Relaxed structures from a DFT study of interstitial O in a stack of monoclinic ZrO2(010) between TiN(001) electrodes with 5.5 more O per nm²

They can include metastable forms and reference structures, such as a clean host or a free molecule. Learned potentials proposed many of the starting structures, and made any amorphous part.

A periodic cell (N60O125Ti60Zr56), relaxed in HSE06:
301
Lattice="10.6607 0 0 3.6445 10.1684 0 0.5174 -0.2549 30.6042" pbc="T T T"
Ti 5.841 7.716 0.03
N 11.179 2.352 0.149
Ti 9.887 6.691 0.08
N 6.191 9.862 0.11
N 8.93 0.432 0.199
N 4.865 1.341 0.168
N 7.22 3.079 0.179
N 3.056 3.958 0.207
N 5.408 5.664 0.189
N 11.974 6.435 0.169
N 7.864 7.272 0.236
N 3.688 8.16 0.213
N 10.242 8.968 0.238
N 9.561 4.735 0.272
Ti 11.316 2.206 2.138
N 0.386 0.115 2.231
Ti 8.983 0.55 2.206
N 6.884 0.978 2.193
Ti 4.816 1.379 2.171
N 2.747 1.795 2.197
N 9.252 2.655 2.208
Ti 7.222 3.053 2.22
N 5.128 3.506 2.166
Ti 3.021 3.868 2.245
N 11.653 4.348 2.176
N 7.512 5.182 2.226
N 3.371 6.078 2.182
N 9.924 6.851 2.227
N 5.764 7.774 2.193
Ti 3.684 8.264 2.193
N 12.301 8.568 2.201
N 8.156 9.434 2.168
Ti 6.067 9.947 2.177
Ti 9.615 4.693 2.284
Ti 5.407 5.635 2.287
Ti 11.994 6.446 2.262
Ti 7.86 7.305 2.304
Ti 10.25 9.027 2.293
N 8.958 0.543 4.328
Ti 6.925 0.932 4.334
N 4.819 1.389 4.305
Ti 2.732 1.834 4.326
N 11.354 2.226 4.316
Ti 9.302 2.609 4.346
N 7.201 3.088 4.312
Ti 5.103 3.557 4.293
N 3.075 3.921 4.331
Ti 11.703 4.28 4.308
Ti 7.488 5.25 4.312
N 5.452 5.641 4.347
Ti 3.408 6.02 4.289
N 11.979 6.465 4.336
Ti 9.892 6.913 4.332
Ti 5.783 7.725 4.294
N 3.697 8.182 4.347
Ti 8.18 9.397 4.286
N 6.082 9.871 4.304
Ti 0.334 0.18 4.373
N 9.595 4.768 4.351
N 7.838 7.323 4.364
Ti 12.274 8.642 4.352
N 10.223 9.01 4.351
Ti 8.952 0.603 6.417
N 6.884 0.975 6.45
Ti 4.807 1.351 6.444
N 2.77 1.803 6.404
Ti 7.208 3.12 6.403
N 5.16 3.519 6.404
Ti 3.079 3.944 6.439
Ti 9.618 4.742 6.428
N 7.541 5.2 6.427
Ti 5.439 5.678 6.418
Ti 12.013 6.41 6.421
Ti 7.836 7.362 6.421
Ti 10.202 9.006 6.407
N 8.145 9.455 6.418
N 0.342 0.141 6.48
Ti 11.372 2.284 6.455
N 9.278 2.674 6.466
N 11.672 4.351 6.472
N 3.383 6.073 6.46
N 9.929 6.863 6.477
N 5.748 7.783 6.466
Ti 3.687 8.132 6.452
N 12.302 8.598 6.482
Ti 6.102 9.863 6.478
N 4.83 1.54 8.37
N 7.168 3.119 8.397
N 3.149 3.946 8.417
N 5.488 5.651 8.409
N 11.997 6.482 8.428
N 5.926 9.889 8.396
N 8.946 0.621 8.55
N 11.427 2.21 8.455
N 9.595 4.753 8.468
N 7.888 7.334 8.488
N 10.243 8.957 8.489
N 3.684 8.147 8.552
Ti 0.299 0.302 8.685
Ti 6.908 0.975 8.712
Ti 5.221 3.508 8.67
Ti 10.049 6.718 8.71
Ti 12.277 8.589 8.75
Ti 7.454 5.336 8.791
Ti 5.639 7.856 8.791
Ti 9.174 2.798 8.984
Ti 11.77 4.21 9.041
Ti 3.327 5.962 8.954
Ti 2.967 1.583 9.052
Ti 8.394 9.118 9.138
O 3.753 0.303 10.212
O 6.606 0.895 10.431
O 2.133 5.125 10.353
O 5.22 3.428 10.533
O 10.713 3.531 10.53
O 7.517 5.439 10.529
O 10.212 6.274 10.547
O 5.986 8.134 10.52
O 10.986 0.518 10.642
O 8.325 3.005 10.583
O 4.325 6.048 10.595
O 12.176 8.555 10.613
O 2.552 2.515 10.651
O 8.918 8.569 10.8
Zr 3.621 4.324 11.568
Zr 9.13 4.629 11.577
Zr 13.242 9.815 11.916
Zr 11.625 2.159 11.976
Zr 6.612 2.254 11.965
Zr 7.709 9.774 12.026
Zr 5.245 7.094 12.134
Zr 10.504 7.575 12.083
O 8.619 1.275 12.208
O 4.829 1.285 12.624
O 2.391 0.839 12.928
O 9.063 6.308 12.863
O 3.974 8.529 12.936
O 3.68 5.982 12.959
O 2.314 3.468 13.077
O 10.352 3.515 13.07
O 5.029 3.625 13.145
O 7.754 3.689 13.078
O 6.595 8.508 13.183
O 11.953 8.739 13.21
O 11.599 6.208 13.342
O 9.283 8.838 13.294
O 6.376 6.08 13.422
O 10.67 0.888 13.464
O 6.939 1.334 13.852
Zr 8.915 2.113 14.146
Zr 3.692 2.221 14.106
Zr 13.241 7.221 14.159
Zr 7.936 7.274 14.291
Zr 5.227 9.747 14.465
Zr 6.279 4.419 14.63
Zr 11.535 4.492 14.607
Zr 10.635 9.668 14.756
O 3.45 0.484 15.2
O 8.771 0.476 15.381
O 2.503 5.583 15.377
O 7.889 5.599 15.424
O 3.87 8.246 15.562
O 2.14 3.093 15.693
O 4.816 3.091 15.684
O 10.147 3.133 15.654
O 7.5 3.118 15.81
O 6.526 8.245 15.758
O 9.198 8.21 15.76
O 11.878 8.197 15.793
O 5.233 5.573 16.038
O 10.562 5.597 16.045
O 0.845 0.486 16.116
O 6.084 0.465 16.262
Zr 3.551 4.5 16.762
Zr 8.901 4.486 16.801
Zr 7.947 9.614 16.8
Zr 13.37 9.559 16.794
Zr 11.512 2.226 17.209
Zr 5.311 7.299 17.182
Zr 10.622 7.309 17.241
Zr 6.168 2.242 17.267
O 4.368 1.192 17.915
O 9.769 1.156 17.915
O 3.576 6.236 17.894
O 8.934 6.212 17.967
O 2.276 3.616 18.262
O 7.617 3.617 18.328
O 10.287 3.607 18.339
O 4.1 8.681 18.319
O 6.75 8.705 18.299
O 12.09 8.705 18.304
O 4.944 3.628 18.354
O 9.406 8.692 18.382
O 1.751 1.171 18.721
O 7.084 1.174 18.748
O 6.254 6.244 18.677
O 11.593 6.237 18.698
Zr 3.484 2.241 19.399
Zr 8.842 2.215 19.388
Zr 7.981 7.313 19.39
Zr 13.319 7.305 19.376
Zr 6.222 4.53 19.836
Zr 11.542 4.522 19.822
Zr 5.363 9.602 19.826
Zr 10.69 9.595 19.84
O 3.44 0.512 20.538
O 8.774 0.511 20.547
O 2.614 5.591 20.529
O 7.927 5.604 20.556
O 4.769 3.14 20.891
O 10.093 3.139 20.877
O 3.923 8.222 20.87
O 9.251 8.213 20.903
O 2.102 3.148 20.954
O 7.438 3.152 20.995
O 6.583 8.224 20.958
O 11.921 8.213 20.951
O 0.764 0.519 21.288
O 6.111 0.507 21.313
O 5.272 5.601 21.307
O 10.598 5.592 21.299
Zr 3.557 4.529 21.996
Zr 8.883 4.518 22.006
Zr 8.028 9.61 21.994
Zr 13.374 9.612 21.982
Zr 6.164 2.249 22.436
Zr 11.492 2.258 22.425
Zr 5.327 7.321 22.442
Zr 10.649 7.321 22.417
O 4.471 1.151 23.156
O 9.794 1.157 23.187
O 3.608 6.24 23.158
O 8.936 6.242 23.156
O 10.301 3.641 23.538
O 2.293 3.653 23.5
O 4.091 8.7 23.531
O 6.763 8.694 23.494
O 9.43 8.701 23.54
O 12.092 8.721 23.473
O 4.969 3.623 23.569
O 7.642 3.642 23.564
O 1.819 1.171 23.816
O 7.152 1.197 23.878
O 6.263 6.233 23.922
O 11.624 6.252 23.887
Zr 3.504 2.247 24.579
Zr 8.878 2.261 24.621
Zr 7.971 7.293 24.585
Zr 13.303 7.313 24.578
Zr 10.688 9.649 24.952
Zr 5.322 9.67 25.01
Zr 6.254 4.516 25.097
Zr 11.577 4.567 25.07
O 3.334 0.559 25.744
O 7.895 5.662 25.825
O 8.64 0.641 25.865
O 2.59 5.639 25.881
O 2.162 3.14 26.145
O 4.792 3.102 26.098
O 10.18 3.222 26.053
O 3.851 8.247 26.051
O 9.213 8.216 26.08
O 11.899 8.334 26.087
O 6.502 8.293 26.195
O 5.892 0.479 26.333
O 11.265 0.621 26.312
O 7.489 3.2 26.334
O 10.538 5.764 26.427
O 5.185 5.571 26.474
Zr 9.034 4.611 27.247
Zr 7.939 9.569 27.156
Zr 13.333 9.631 27.201
Zr 3.583 4.418 27.268
Zr 6.164 2.077 27.545
Zr 5.124 7.302 27.533
Zr 11.538 2.238 27.62
Zr 10.609 7.596 27.587
O 4.418 1.025 28.384
O 4.214 8.922 28.465
O 10.182 0.95 28.646
O 10.038 3.32 28.595
O 2.05 3.793 28.633
O 12.259 8.401 28.642
O 2.03 0.892 28.737
O 7.395 1.014 28.726
O 5.268 3.458 28.728
O 3.901 5.983 28.673
O 9.169 8.738 28.659
O 7.825 4.877 28.799
O 6.549 7.611 28.821
O 10.241 6.18 28.869
Ti 0.683 -0.042 29.87
Ti 3.442 1.172 30.037
Ti 9.797 2.565 30.307
Ti 7.399 0.829 30.498
Ti 12.342 4.037 30.497
Ti 12.654 8.339 30.544
Ti 5.52 3.416 30.591
Ti 7.956 4.959 30.558
Ti 3.896 5.934 30.588
Ti 8.839 8.977 30.567

A periodic cell (N60O124Ti60Zr56), relaxed in HSE06:
300
Lattice="10.6607 0 0 3.6445 10.1684 0 0.5174 -0.2549 30.6042" pbc="T T T"
Ti 4.84 3.51 0.041
N 11.806 6.27 0.142
Ti 9.729 6.524 0.074
Ti 5.658 7.542 0.064
N 5.97 9.744 0.11
N 8.792 0.3 0.209
N 4.719 1.159 0.175
N 11.022 2.156 0.164
N 7.064 2.905 0.205
N 2.907 3.74 0.209
N 5.258 5.485 0.211
N 3.517 8.024 0.22
N 10.081 8.791 0.23
N 9.402 4.57 0.258
N 7.708 7.095 0.251
Ti 11.115 2.013 2.145
N 7.977 9.235 2.145
Ti 8.791 0.372 2.208
N 6.716 0.781 2.208
Ti 4.654 1.162 2.197
N 2.563 1.614 2.234
N 9.089 2.444 2.248
Ti 7.065 2.847 2.246
N 4.938 3.332 2.181
Ti 2.834 3.635 2.242
N 11.495 4.139 2.153
N 7.321 5.002 2.244
N 3.205 5.885 2.163
N 9.74 6.665 2.216
N 5.589 7.573 2.195
Ti 3.526 8.08 2.216
N 12.122 8.393 2.193
Ti 5.923 9.75 2.202
Ti 9.445 4.5 2.273
Ti 5.232 5.458 2.285
Ti 11.81 6.271 2.259
Ti 7.692 7.12 2.3
Ti 10.04 8.855 2.283
N 3.842 10.099 2.262
N 8.766 0.333 4.329
N 4.609 1.19 4.322
Ti 2.54 1.579 4.347
N 7.007 2.875 4.312
Ti 4.931 3.324 4.318
N 2.879 3.707 4.342
Ti 11.502 4.117 4.287
N 9.407 4.544 4.334
Ti 7.332 4.953 4.339
Ti 3.179 5.849 4.256
N 11.778 6.247 4.325
Ti 9.723 6.645 4.343
N 7.646 7.097 4.346
Ti 5.557 7.527 4.312
N 3.499 7.968 4.345
N 10.018 8.8 4.323
Ti 7.95 9.242 4.272
N 5.874 9.659 4.344
Ti 6.709 0.779 4.374
N 11.168 2.007 4.356
Ti 9.085 2.43 4.423
N 5.261 5.418 4.351
Ti 12.11 8.388 4.36
Ti 3.806 10.09 4.393
Ti 9.861 8.823 6.349
Ti 8.719 0.357 6.418
Ti 4.568 1.129 6.444
N 2.547 1.583 6.445
Ti 6.987 2.882 6.368
N 4.932 3.306 6.447
N 11.477 4.112 6.424
Ti 9.471 4.496 6.394
N 7.342 4.935 6.426
Ti 5.189 5.438 6.425
N 3.188 5.822 6.367
Ti 11.837 6.176 6.411
N 9.687 6.635 6.438
Ti 7.603 7.107 6.382
Ti 3.533 7.828 6.44
N 12.032 8.408 6.436
N 7.901 9.215 6.416
N 6.648 0.776 6.492
N 9.084 2.42 6.529
Ti 2.817 3.786 6.509
Ti 5.928 9.581 6.494
N 3.771 10.049 6.484
Ti 11.208 2.048 6.569
N 5.551 7.496 6.554
N 4.63 1.341 8.385
N 5.406 5.342 8.422
N 11.662 6.37 8.369
Ti 11.777 8.486 8.4
N 9.911 8.799 8.436
N 5.747 9.68 8.447
N 11.102 1.78 8.473
N 6.979 2.844 8.518
N 2.861 3.613 8.52
N 9.388 4.489 8.506
Ti 9.672 6.399 8.522
N 7.693 6.94 8.472
N 3.393 7.947 8.465
N 8.664 0.302 8.583
Ti 6.622 0.885 8.579
Ti 9.026 2.466 8.614
Ti 4.949 3.357 8.578
Ti 3.826 10.073 8.604
Ti 7.342 4.833 8.715
Ti 5.695 7.208 8.798
Ti 2.706 1.4 8.931
Ti 12.088 4.702 9.29
Ti 8.044 8.795 9.348
Ti 3.062 7.64 10.185
O 3.818 0.137 10.313
O 6.578 7.957 10.382
O 10.084 6.198 10.478
O 4.66 6.678 10.547
O 11.931 8.358 10.456
O 2.236 1.906 10.591
O 4.979 3.466 10.561
O 7.423 4.658 10.635
O 2.359 5.694 10.558
O 14.181 9.512 10.555
O 6.655 0.826 10.728
O 8.721 2.403 10.738
O 11.095 3.829 10.658
O 9.093 8.472 10.832
Zr 8.801 0.319 11.417
Zr 9.299 4.607 11.473
Zr 6.639 2.773 11.659
Zr 3.894 4.832 11.657
Zr 8.476 10.064 11.929
Zr 10.723 7.494 11.969
Zr 1.13 2.412 12.066
Zr 5.658 7.649 12.178
O 10.181 1.289 12.642
O 5.086 1.643 12.831
O 9.27 6.291 12.846
O 3.983 6.476 12.846
O 2.585 3.809 12.907
O 12.32 8.949 12.954
O 7.659 1.201 13.123
O 7.896 3.762 13.065
O 5.249 4.063 13.09
O 7.132 8.949 13.086
O 10.518 3.791 13.182
O 9.738 8.868 13.243
O 11.9 6.448 13.34
O 4.495 8.873 13.277
O 6.623 6.448 13.434
O 2.207 1.339 13.46
Zr 9.135 2.425 14.129
Zr 13.568 7.624 14.129
Zr 3.814 2.492 14.172
Zr 8.296 7.464 14.212
Zr 6.489 4.719 14.621
Zr 11.785 4.814 14.607
Zr 11.018 9.831 14.627
Zr 5.655 9.847 14.672
O 3.773 0.741 15.311
O 9.055 0.724 15.3
O 2.819 5.857 15.298
O 8.155 5.792 15.383
O 7.69 3.298 15.701
O 10.35 3.335 15.685
O 2.351 3.386 15.665
O 5.032 3.356 15.652
O 4.143 8.432 15.731
O 6.838 8.428 15.733
O 9.506 8.407 15.716
O 12.155 8.439 15.695
O 6.38 0.726 16.033
O 10.812 5.814 16.047
O 1.033 0.733 16.088
O 5.491 5.807 16.055
Zr 3.768 4.744 16.756
Zr 9.11 4.674 16.8
Zr 8.279 9.78 16.79
Zr 13.604 9.791 16.811
Zr 6.388 2.426 17.221
Zr 11.72 2.457 17.208
Zr 5.532 7.516 17.22
Zr 10.859 7.516 17.233
O 4.673 1.335 17.915
O 9.993 1.352 17.925
O 3.805 6.428 17.92
O 9.154 6.411 17.936
O 2.487 3.791 18.234
O 12.3 8.865 18.25
O 5.145 3.796 18.323
O 7.814 3.775 18.262
O 10.479 3.802 18.338
O 6.973 8.865 18.261
O 9.633 8.879 18.344
O 4.297 8.886 18.353
O 1.97 1.335 18.677
O 7.298 1.321 18.681
O 6.443 6.405 18.689
O 11.785 6.406 18.685
Zr 3.679 2.382 19.368
Zr 9.012 2.372 19.389
Zr 8.159 7.453 19.386
Zr 13.497 7.466 19.392
Zr 6.375 4.683 19.844
Zr 11.712 4.69 19.843
Zr 5.537 9.779 19.846
Zr 10.858 9.772 19.851
O 3.61 0.656 20.521
O 8.93 0.654 20.531
O 2.772 5.736 20.527
O 8.094 5.728 20.53
O 2.248 3.281 20.934
O 4.916 3.267 20.871
O 10.239 3.27 20.872
O 4.073 8.346 20.885
O 9.399 8.345 20.875
O 6.727 8.362 20.949
O 12.062 8.359 20.935
O 7.575 3.279 20.967
O 6.246 0.636 21.293
O 0.893 0.651 21.27
O 5.415 5.716 21.306
O 10.731 5.72 21.293
Zr 3.682 4.62 22.007
Zr 9.008 4.615 22.02
Zr 8.154 9.707 22.008
Zr 13.499 9.716 22.006
Zr 6.28 2.363 22.442
Zr 11.605 2.377 22.43
Zr 5.439 7.433 22.449
Zr 10.762 7.441 22.421
O 4.567 1.252 23.134
O 3.707 6.333 23.145
O 9.028 6.341 23.145
O 9.886 1.255 23.176
O 2.383 3.727 23.483
O 7.73 3.717 23.543
O 10.382 3.732 23.534
O 4.182 8.791 23.52
O 6.862 8.761 23.494
O 9.522 8.8 23.514
O 12.187 8.793 23.47
O 5.054 3.715 23.557
O 1.872 1.242 23.813
O 7.225 1.269 23.873
O 6.33 6.306 23.941
O 11.68 6.32 23.884
Zr 3.558 2.305 24.576
Zr 8.936 2.32 24.636
Zr 8.036 7.335 24.597
Zr 13.357 7.342 24.583
Zr 5.359 9.729 25.037
Zr 10.744 9.718 24.983
Zr 6.303 4.569 25.126
Zr 11.624 4.631 25.104
O 3.373 0.606 25.706
O 8.691 0.678 25.867
O 2.634 5.664 25.867
O 7.944 5.708 25.853
O 3.864 8.279 26.038
O 4.825 3.112 26.087
O 2.177 3.153 26.146
O 10.207 3.283 26.057
O 9.265 8.278 26.053
O 11.904 8.367 26.107
O 6.511 8.346 26.246
O 5.93 0.545 26.331
O 11.266 0.629 26.324
O 7.509 3.22 26.312
O 10.583 5.807 26.435
O 5.199 5.553 26.488
Zr 7.974 9.639 27.142
Zr 13.324 9.609 27.227
Zr 3.583 4.364 27.326
Zr 9.064 4.634 27.316
Zr 5.098 7.275 27.534
Zr 6.172 2.135 27.573
Zr 11.524 2.22 27.642
Zr 10.571 7.581 27.608
O 4.381 1.034 28.377
O 4.177 8.869 28.479
O 9.975 3.224 28.574
O 1.981 3.731 28.644
O 9.047 8.66 28.649
O 1.983 0.815 28.735
O 7.319 0.936 28.729
O 10.137 0.899 28.698
O 5.146 3.434 28.72
O 3.823 5.936 28.666
O 12.208 8.327 28.653
O 7.719 4.655 28.8
O 10.038 6.094 28.812
O 6.455 7.395 28.878
Ti 0.639 -0.181 29.964
Ti 3.309 1.069 30.05
Ti 9.675 2.303 30.234
Ti 7.235 0.675 30.495
Ti 12.17 3.904 30.56
Ti 7.814 4.761 30.562
Ti 3.737 5.775 30.591
Ti 12.542 8.181 30.572
Ti 8.676 8.812 30.586
